Relaxed structures: Zn0.4375Mg0.5625Te/AlSb on Zn0.4375Mg0.5625Te(110)

Each layer is strained to the substrate's lattice, and an alloy is one quasirandom cell.

Bulk Zn0.4375Mg0.5625Te, strained in its (110) plane (9 Mg, 16 Te and 7 Zn atoms), relaxed in r2SCAN+rVV10:
32
Lattice="8.8982 0 0 0 12.584 0 0 0 8.9036" pbc="T T T"
Te 6.767 4.834 1.117
Mg 4.433 6.33 1.141
Te 2.218 11.002 1.115
Te 2.151 4.748 1.185
Zn 0.041 6.361 1.155
Te 6.664 11.098 1.189
Zn 0.025 12.526 1.162
Zn 4.406 12.538 1.151
Te 0.088 1.547 3.266
Te 4.366 1.577 3.25
Zn 2.211 3.128 3.275
Mg 6.696 3.126 3.299
Te 4.452 8.021 3.324
Te 8.896 7.967 3.264
Zn 2.214 9.46 3.293
Zn 6.683 9.477 3.282
Te 2.221 4.618 5.474
Mg 0.03 6.327 5.538
Mg 4.412 6.329 5.532
Te 6.676 10.954 5.474
Mg 0.029 12.544 5.543
Mg 4.41 12.551 5.535
Te 6.671 4.716 5.571
Te 2.211 10.856 5.566
Mg 2.203 3.116 7.827
Mg 6.696 3.116 7.839
Te 4.372 7.933 7.798
Zn 2.212 9.452 7.837
Mg 6.691 9.467 7.821
Te 0.001 1.445 7.88
Te 4.446 1.479 7.878
Te 0.084 7.869 7.875

Bulk AlSb, strained in its (110) plane (AlSb), relaxed in r2SCAN+rVV10:
{"group": "Imm2", "cell": {"a": 4.309, "b": 4.449, "c": 6.292}, "sites": [["Al", "2a", 0, 0, 0.2522], ["Sb", "2b", 0, 0.5, 0.4978]]}

A superlattice of the two layers (32 Al, 18 Mg, 32 Sb, 32 Te and 14 Zn atoms), relaxed in r2SCAN:
128
Lattice="8.8982 0 0 0 12.584 0 0 0 35.0422" pbc="T T T"
Zn 4.436 -0.001 1.024
Zn 0.027 6.351 1.017
Zn 0.013 12.575 1.012
Te 2.141 4.649 1.136
Te 6.768 4.711 1.066
Mg 4.439 6.266 1.072
Te 2.226 10.998 1.133
Te 6.674 11.019 1.118
Zn 2.211 3.007 3.239
Te 0.001 7.855 3.229
Zn 6.687 9.37 3.222
Te 0.076 1.441 3.255
Te 4.376 1.471 3.254
Mg 6.692 3.017 3.274
Te 4.45 7.912 3.296
Zn 2.212 9.368 3.272
Te 2.224 4.533 5.424
Te 6.679 10.843 5.425
Te 6.673 4.633 5.525
Mg 0.034 6.24 5.509
Mg 4.415 6.243 5.513
Te 2.215 10.759 5.547
Mg 0.027 12.433 5.52
Mg 4.417 12.437 5.519
Te 4.45 1.389 7.842
Te 8.895 1.361 7.841
Mg 2.208 3.022 7.775
Mg 6.689 3.035 7.797
Te 0.088 7.777 7.842
Te 4.378 7.835 7.785
Zn 2.219 9.361 7.815
Mg 6.694 9.367 7.781
Te 2.158 4.644 10.042
Te 6.763 4.739 9.981
Mg 4.432 6.241 10.035
Zn 0.047 6.262 10.021
Te 2.221 10.913 9.995
Te 6.666 10.996 10.049
Zn 0.022 12.44 10.026
Zn 4.41 12.453 10.017
Te 4.371 1.47 12.137
Zn 2.211 3.02 12.133
Te 0.002 7.864 12.137
Zn 6.683 9.375 12.143
Te 0.079 1.439 12.156
Mg 6.69 3.031 12.155
Te 4.45 7.915 12.233
Zn 2.215 9.369 12.176
Te 2.221 4.527 14.32
Te 6.671 4.626 14.422
Mg 0.031 6.227 14.407
Mg 4.411 6.226 14.445
Te 6.678 10.827 14.353
Mg 0.034 12.414 14.425
Mg 4.412 12.413 14.397
Te 2.218 10.732 14.46
Te 4.448 1.418 16.71
Te 8.896 1.428 16.724
Mg 2.225 3.114 16.722
Mg 6.669 3.117 16.749
Te 0.086 7.791 16.745
Mg 6.674 9.381 16.729
Te 4.36 7.796 16.767
Zn 2.221 9.439 16.819
Sb 2.223 4.812 18.925
Sb 6.67 4.842 18.92
Sb 2.221 11.056 18.882
Sb 6.672 11.089 18.921
Al 0.01 6.318 18.997
Al 4.433 6.319 19.007
Al 4.446 12.57 18.984
Al 8.896 12.571 18.99
Sb 0.001 1.694 21.055
Sb 4.443 1.693 21.052
Al 2.222 3.243 21.076
Al 6.671 3.246 21.06
Sb 4.449 7.995 21.084
Sb 8.894 7.993 21.079
Al 2.222 9.523 21.076
Al 6.672 9.539 21.088
Al 4.449 0.089 23.214
Al 8.894 0.089 23.213
Sb 2.223 4.825 23.241
Sb 6.672 4.819 23.234
Al 4.449 6.369 23.221
Al 8.895 6.369 23.222
Sb 2.222 11.13 23.224
Sb 6.672 11.128 23.244
Sb 4.447 1.681 25.376
Sb 8.897 1.681 25.373
Al 2.223 3.226 25.393
Al 6.672 3.224 25.387
Sb 4.448 7.977 25.368
Sb 8.897 7.975 25.374
Al 2.222 9.522 25.376
Al 6.673 9.522 25.39
Al 0 0.079 27.526
Al 4.447 0.077 27.53
Sb 2.224 4.829 27.545
Sb 6.672 4.832 27.534
Al 0 6.375 27.529
Al 4.447 6.374 27.516
Sb 2.223 11.115 27.539
Sb 6.673 11.117 27.547
Sb 0 1.692 29.669
Sb 4.449 1.683 29.681
Al 2.227 3.232 29.702
Al 6.671 3.232 29.686
Sb 0 7.968 29.687
Sb 4.448 7.964 29.668
Al 2.226 9.513 29.696
Al 6.671 9.511 29.699
Al 0 0.088 31.811
Al 4.452 0.091 31.84
Sb 6.671 4.828 31.848
Al 0.001 6.374 31.846
Al 4.45 6.392 31.836
Sb 2.222 11.137 31.842
Sb 6.679 11.131 31.843
Sb 2.228 4.828 31.869
Al 6.689 3.146 33.935
Al 2.227 9.481 33.944
Al 6.679 9.479 33.949
Sb 0 1.61 33.998
Sb 4.452 1.637 34.024
Al 2.211 3.139 33.957
Sb 0.009 7.955 34.003
Sb 4.45 7.995 33.963
